Relaxed structures: Ti3TaGa2N2

In Ti3TaGa2N2, one Ga atom in 8 (next to 6 Ga and 6 Ti) was replaced by Fe, Cd or Sn. All runs used one cell of 32 atoms, in which the atoms and the lattice relaxed.

Ti3TaGa2N2 (P3m1), relaxed in PBEsol:
{"group": "P3m1", "cell": {"a": 2.987, "c": 13.344}, "sites": [["Ga", "1b", "1/3", "2/3", 0.3448], ["Ga", "1c", "2/3", "1/3", 0.8373], ["N", "1a", 0, 0, 0.0817], ["N", "1a", 0, 0, 0.5908], ["Ta", "1c", "2/3", "1/3", 0.179], ["Ti", "1b", "1/3", "2/3", 0.676], ["Ti", "1b", "1/3", "2/3", 0.9982], ["Ti", "1c", "2/3", "1/3", 0.5048]]}

Ti3TaGa2N2 (P3m1), relaxed in HSE06:
{"group": "P3m1", "cell": {"a": 2.988, "c": 13.446}, "sites": [["Ga", "1a", 0, 0, 0.6552], ["Ga", "1b", "1/3", "2/3", 0.1625], ["N", "1c", "2/3", "1/3", 0.4088], ["N", "1c", "2/3", "1/3", 0.9192], ["Ta", "1b", "1/3", "2/3", 0.8211], ["Ti", "1a", 0, 0, 0.0019], ["Ti", "1a", 0, 0, 0.324], ["Ti", "1b", "1/3", "2/3", 0.4946]]}

Ti3TaGa2N2 (P3m1), relaxed in HSE03:
{"group": "P3m1", "cell": {"a": 2.991, "c": 13.452}, "sites": [["Ga", "1a", 0, 0, 0.6552], ["Ga", "1b", "1/3", "2/3", 0.1626], ["N", "1c", "2/3", "1/3", 0.4089], ["N", "1c", "2/3", "1/3", 0.9191], ["Ta", "1b", "1/3", "2/3", 0.8212], ["Ti", "1a", 0, 0, 0.0017], ["Ti", "1a", 0, 0, 0.3241], ["Ti", "1b", "1/3", "2/3", 0.4946]]}

Fe substituting for Ga (next to 6 Ga and 6 Ti) in Ti3TaGa2N2 (P3m1), 1 in 8, spin-polarized, relaxed in r2SCAN:
{"group": "P3m1", "cell": {"a": 5.998, "c": 13.425}, "sites": [["Fe", "1a", 0, 0, 0.1626], ["Ga", "1b", "1/3", "2/3", 0.6552], ["Ga", "3d", 0.3325, 0.1663, 0.6552], ["Ga", "3d", 0.5007, 0.0013, 0.1626], ["N", "1c", "2/3", "1/3", 0.4083], ["N", "1c", "2/3", "1/3", 0.9197], ["N", "3d", 0.1672, 0.3343, 0.4087], ["N", "3d", 0.1675, 0.335, 0.9189], ["Ta", "1a", 0, 0, 0.8211], ["Ta", "3d", 0.5001, 0.0001, 0.8204], ["Ti", "1a", 0, 0, 0.4953], ["Ti", "1b", "1/3", "2/3", 0.0032], ["Ti", "1b", "1/3", "2/3", 0.3234], ["Ti", "3d", 0.0002, 0.5001, 0.4954], ["Ti", "3d", 0.3302, 0.1651, 0.3234], ["Ti", "3d", 0.3305, 0.1652, 0.0023]]}

Fe substituting for Ga (next to 6 Ga and 6 Ti) in Ti3TaGa2N2 (P3m1), 1 in 8, spin-polarized, relaxed in PBEsol:
{"group": "P3m1", "cell": {"a": 5.97, "c": 13.289}, "sites": [["Fe", "1a", 0, 0, 0.1615], ["Ga", "1b", "1/3", "2/3", 0.6551], ["Ga", "3d", 0.0038, 0.5019, 0.1628], ["Ga", "3d", 0.3327, 0.1664, 0.6551], ["N", "1c", "2/3", "1/3", 0.4074], ["N", "1c", "2/3", "1/3", 0.9203], ["N", "3d", 0.1669, 0.3339, 0.4083], ["N", "3d", 0.1674, 0.3349, 0.9192], ["Ta", "1a", 0, 0, 0.8225], ["Ta", "3d", 0.5002, 0.0005, 0.8216], ["Ti", "1a", 0, 0, 0.4944], ["Ti", "1b", "1/3", "2/3", 0.0019], ["Ti", "1b", "1/3", "2/3", 0.3243], ["Ti", "3d", 0.3293, 0.1646, 0.3224], ["Ti", "3d", 0.3299, 0.1649, 0.0033], ["Ti", "3d", 0.5001, 0.0003, 0.4945]]}

Fe substituting for Ga (next to 6 Ga and 6 Ti) in Ti3TaGa2N2 (P3m1), 1 in 8, spin-polarized, relaxed in HSE06:
{"group": "P3m1", "cell": {"a": 5.983, "c": 13.422}, "sites": [["Fe", "1a", 0, 0, 0.1631], ["Ga", "1b", "1/3", "2/3", 0.6551], ["Ga", "3d", 0.3325, 0.1662, 0.655], ["Ga", "3d", 0.5019, 0.0038, 0.1625], ["N", "1c", "2/3", "1/3", 0.4085], ["N", "1c", "2/3", "1/3", 0.9202], ["N", "3d", 0.1673, 0.3345, 0.4087], ["N", "3d", 0.1676, 0.3352, 0.9194], ["Ta", "1a", 0, 0, 0.8217], ["Ta", "3d", 0.0001, 0.5, 0.821], ["Ti", "1a", 0, 0, 0.4942], ["Ti", "1b", "1/3", "2/3", 0.0024], ["Ti", "1b", "1/3", "2/3", 0.3243], ["Ti", "3d", 0.0005, 0.5003, 0.4945], ["Ti", "3d", 0.3304, 0.1652, 0.3248], ["Ti", "3d", 0.3304, 0.1652, 0.0008]]}

Fe substituting for Ga (next to 6 Ga and 6 Ti) in Ti3TaGa2N2 (P3m1), 1 in 8, spin-polarized, relaxed in HSE03:
{"group": "P3m1", "cell": {"a": 5.988, "c": 13.432}, "sites": [["Fe", "1a", 0, 0, 0.163], ["Ga", "1b", "1/3", "2/3", 0.6551], ["Ga", "3d", 0.3325, 0.1662, 0.655], ["Ga", "3d", 0.5018, 0.0036, 0.1626], ["N", "1c", "2/3", "1/3", 0.4085], ["N", "1c", "2/3", "1/3", 0.9201], ["N", "3d", 0.1672, 0.3345, 0.4088], ["N", "3d", 0.1675, 0.3351, 0.9193], ["Ta", "1a", 0, 0, 0.8218], ["Ta", "3d", 0.0001, 0.5, 0.821], ["Ti", "1a", 0, 0, 0.4943], ["Ti", "1b", "1/3", "2/3", 0.0022], ["Ti", "1b", "1/3", "2/3", 0.3244], ["Ti", "3d", 0.0004, 0.5002, 0.4945], ["Ti", "3d", 0.3304, 0.1652, 0.3248], ["Ti", "3d", 0.3305, 0.1652, 0.0007]]}

Cd substituting for Ga (next to 6 Ga and 6 Ti) in Ti3TaGa2N2 (P3m1), 1 in 8, relaxed in r2SCAN:
{"group": "P3m1", "cell": {"a": 6.023, "c": 13.528}, "sites": [["Cd", "1a", 0, 0, 0.1629], ["Ga", "1b", "1/3", "2/3", 0.6555], ["Ga", "3d", 0.3317, 0.1658, 0.6556], ["Ga", "3d", 0.502, 0.0039, 0.1625], ["N", "1c", "2/3", "1/3", 0.4113], ["N", "1c", "2/3", "1/3", 0.9161], ["N", "3d", 0.1674, 0.3348, 0.4111], ["N", "3d", 0.1675, 0.335, 0.9165], ["Ta", "1a", 0, 0, 0.8195], ["Ta", "3d", 0.0006, 0.5003, 0.8188], ["Ti", "1a", 0, 0, 0.4964], ["Ti", "1b", "1/3", "2/3", 0.0012], ["Ti", "1b", "1/3", "2/3", 0.3252], ["Ti", "3d", 0.0008, 0.5004, 0.4972], ["Ti", "3d", 0.3351, 0.1675, 0.997], ["Ti", "3d", 0.3352, 0.1676, 0.3285]]}

Cd substituting for Ga (next to 6 Ga and 6 Ti) in Ti3TaGa2N2 (P3m1), 1 in 8, relaxed in PBEsol:
{"group": "P3m1", "cell": {"a": 5.998, "c": 13.421}, "sites": [["Cd", "1a", 0, 0, 0.1628], ["Ga", "1b", "1/3", "2/3", 0.6554], ["Ga", "3d", 0.3317, 0.1658, 0.6555], ["Ga", "3d", 0.5012, 0.0024, 0.1625], ["N", "1c", "2/3", "1/3", 0.4117], ["N", "1c", "2/3", "1/3", 0.9157], ["N", "3d", 0.1673, 0.3346, 0.4112], ["N", "3d", 0.1674, 0.3348, 0.9163], ["Ta", "1a", 0, 0, 0.8205], ["Ta", "3d", 0.0005, 0.5003, 0.8197], ["Ti", "1a", 0, 0, 0.496], ["Ti", "1b", "1/3", "2/3", 0.326], ["Ti", "1b", "1/3", "2/3", 0], ["Ti", "3d", 0.0007, 0.5004, 0.4969], ["Ti", "3d", 0.3353, 0.1677, 0.9964], ["Ti", "3d", 0.3354, 0.1677, 0.3288]]}

Cd substituting for Ga (next to 6 Ga and 6 Ti) in Ti3TaGa2N2 (P3m1), 1 in 8, relaxed in HSE06:
{"group": "P3m1", "cell": {"a": 5.998, "c": 13.539}, "sites": [["Cd", "1a", 0, 0, 0.1626], ["Ga", "1b", "1/3", "2/3", 0.6555], ["Ga", "3d", 0.3316, 0.1658, 0.6556], ["Ga", "3d", 0.5016, 0.0032, 0.1622], ["N", "1c", "2/3", "1/3", 0.4107], ["N", "1c", "2/3", "1/3", 0.917], ["N", "3d", 0.1675, 0.3349, 0.9173], ["N", "3d", 0.1675, 0.335, 0.4109], ["Ta", "1a", 0, 0, 0.8208], ["Ta", "3d", 0.0005, 0.5002, 0.8199], ["Ti", "1a", 0, 0, 0.4954], ["Ti", "1b", "1/3", "2/3", 0.3258], ["Ti", "1b", "1/3", "2/3", 0.9999], ["Ti", "3d", 0.0006, 0.5003, 0.4964], ["Ti", "3d", 0.3349, 0.1675, 0.9963], ["Ti", "3d", 0.3351, 0.1675, 0.3288]]}

Sn substituting for Ga (next to 6 Ga and 6 Ti) in Ti3TaGa2N2 (P3m1), 1 in 8, relaxed in r2SCAN:
{"group": "P3m1", "cell": {"a": 6.014, "c": 13.534}, "sites": [["Ga", "1b", "1/3", "2/3", 0.6553], ["Ga", "3d", 0.3331, 0.1666, 0.6554], ["Ga", "3d", 0.5009, 0.0018, 0.1625], ["N", "1c", "2/3", "1/3", 0.4123], ["N", "1c", "2/3", "1/3", 0.9154], ["N", "3d", 0.1669, 0.3337, 0.4113], ["N", "3d", 0.167, 0.334, 0.9163], ["Sn", "1a", 0, 0, 0.1629], ["Ta", "1a", 0, 0, 0.8188], ["Ta", "3d", 0.0006, 0.5003, 0.8188], ["Ti", "1a", 0, 0, 0.497], ["Ti", "1b", "1/3", "2/3", 0.0016], ["Ti", "1b", "1/3", "2/3", 0.3244], ["Ti", "3d", 0.0008, 0.5004, 0.4971], ["Ti", "3d", 0.3358, 0.1679, 0.9992], ["Ti", "3d", 0.3364, 0.1682, 0.3267]]}

Sn substituting for Ga (next to 6 Ga and 6 Ti) in Ti3TaGa2N2 (P3m1), 1 in 8, relaxed in PBEsol:
{"group": "P3m1", "cell": {"a": 5.989, "c": 13.434}, "sites": [["Ga", "1b", "1/3", "2/3", 0.6553], ["Ga", "3d", 0.3331, 0.1665, 0.6553], ["Ga", "3d", 0.5006, 0.0013, 0.1625], ["N", "1c", "2/3", "1/3", 0.4124], ["N", "1c", "2/3", "1/3", 0.9152], ["N", "3d", 0.1668, 0.3337, 0.4113], ["N", "3d", 0.167, 0.3339, 0.9161], ["Sn", "1a", 0, 0, 0.1628], ["Ta", "1a", 0, 0, 0.8196], ["Ta", "3d", 0.0005, 0.5003, 0.8196], ["Ti", "1a", 0, 0, 0.4966], ["Ti", "1b", "1/3", "2/3", 0.0008], ["Ti", "1b", "1/3", "2/3", 0.325], ["Ti", "3d", 0.0007, 0.5004, 0.4967], ["Ti", "3d", 0.3357, 0.1678, 0.9986], ["Ti", "3d", 0.3363, 0.1681, 0.3271]]}

Sn substituting for Ga (next to 6 Ga and 6 Ti) in Ti3TaGa2N2 (P3m1), 1 in 8, relaxed in HSE06:
{"group": "P3m1", "cell": {"a": 5.989, "c": 13.529}, "sites": [["Ga", "1b", "1/3", "2/3", 0.6552], ["Ga", "3d", 0.3332, 0.1666, 0.6552], ["Ga", "3d", 0.5005, 0.001, 0.1624], ["N", "1c", "2/3", "1/3", 0.4118], ["N", "1c", "2/3", "1/3", 0.9164], ["N", "3d", 0.1668, 0.3336, 0.4109], ["N", "3d", 0.167, 0.334, 0.9171], ["Sn", "1a", 0, 0, 0.1628], ["Ta", "1a", 0, 0, 0.8197], ["Ta", "3d", 0.0004, 0.5002, 0.8199], ["Ti", "1a", 0, 0, 0.4961], ["Ti", "1b", "1/3", "2/3", 0.001], ["Ti", "1b", "1/3", "2/3", 0.3247], ["Ti", "3d", 0.0007, 0.5003, 0.4961], ["Ti", "3d", 0.3353, 0.1677, 0.9989], ["Ti", "3d", 0.3361, 0.168, 0.3267]]}
